Relaxed point defects in Ga2Al3O8 (C2/m)

Each is one defect in a periodic cell, named by the atoms that it adds and removes. Nearby atoms may have rearranged, and its site needn't be the most stable one. Unless it was free, the lattice is the bulk crystal's, which may come from another functional.

One O vacancy (Al18Ga12O47, net moment 4 μB), relaxed in r2SCAN:
77
Lattice="-9.7382 0 0.0152 -3.6171 0 9.1059 4.8691 8.5621 -0.0076" pbc="T T T"
Ga -3.361 0 0.661
Ga -8.215 2.845 0.671
Ga -3.346 5.717 0.664
O -4.406 1.434 1.111
O -4.282 4.189 1.143
O 0.587 4.373 1.135
O 0.463 7.128 1.103
O -1.565 0 1.159
O -9.129 1.33 1.177
O -6.418 2.831 1.18
O -1.59 2.85 1.205
O -6.459 5.712 1.212
O -1.549 5.731 1.173
O -4.26 7.233 1.17
Al -0.916 1.475 2.27
Al -0.901 4.193 2.268
Al -5.771 4.369 2.276
Al -5.785 7.087 2.278
Al -5.667 1.52 2.4
Al -0.798 7.042 2.392
O -5.135 0 3.236
O -7.257 1.487 3.343
O -0.227 2.836 3.344
O -2.388 7.075 3.335
O -10.017 0 3.404
O -2.425 1.36 3.383
O -5.098 2.904 3.424
O -7.269 4.183 3.379
O -2.4 4.379 3.372
O -5.097 5.726 3.351
O -0.229 5.658 3.416
O 2.444 7.202 3.376
Ga -8.213 0 3.882
Ga -3.289 2.881 3.928
Ga 1.58 5.681 3.92
Al -1.875 0 4.49
Al -6.683 2.873 4.56
Al -1.814 5.689 4.552
Ga -5.16 0 5.134
Ga -10.012 2.859 5.205
Ga -5.143 5.703 5.197
O -3.378 0 5.664
O -6.071 1.495 5.673
O -8.21 2.858 5.708
O -6.071 4.214 5.73
O -1.202 4.348 5.722
O -3.341 5.704 5.7
O -1.202 7.067 5.665
O -8.339 0 5.789
O -10.889 1.289 5.791
O -3.378 2.851 5.765
O -8.247 5.711 5.773
O -6.02 7.273 5.784
Al -7.506 1.404 6.809
Al -2.784 1.485 6.833
Al -2.708 4.216 6.827
Al -7.577 4.346 6.834
Al -7.653 7.077 6.841
Al -2.637 7.159 6.801
Ga -10.032 0 7.093
O -11.827 0 7.876
O -6.921 0 7.892
O -4.257 1.346 7.949
O -9.072 1.467 7.858
O -6.949 2.845 7.943
O -2.065 2.849 7.905
O -9.105 4.178 7.943
O -4.236 4.384 7.935
O -6.934 5.713 7.912
O -2.08 5.717 7.935
O -4.203 7.096 7.85
O 0.612 7.217 7.942
Ga -5.158 2.867 8.464
Ga -0.289 5.695 8.457
Al -13.339 0 9.11
Al -8.529 2.818 9.085
Al -3.66 5.744 9.078
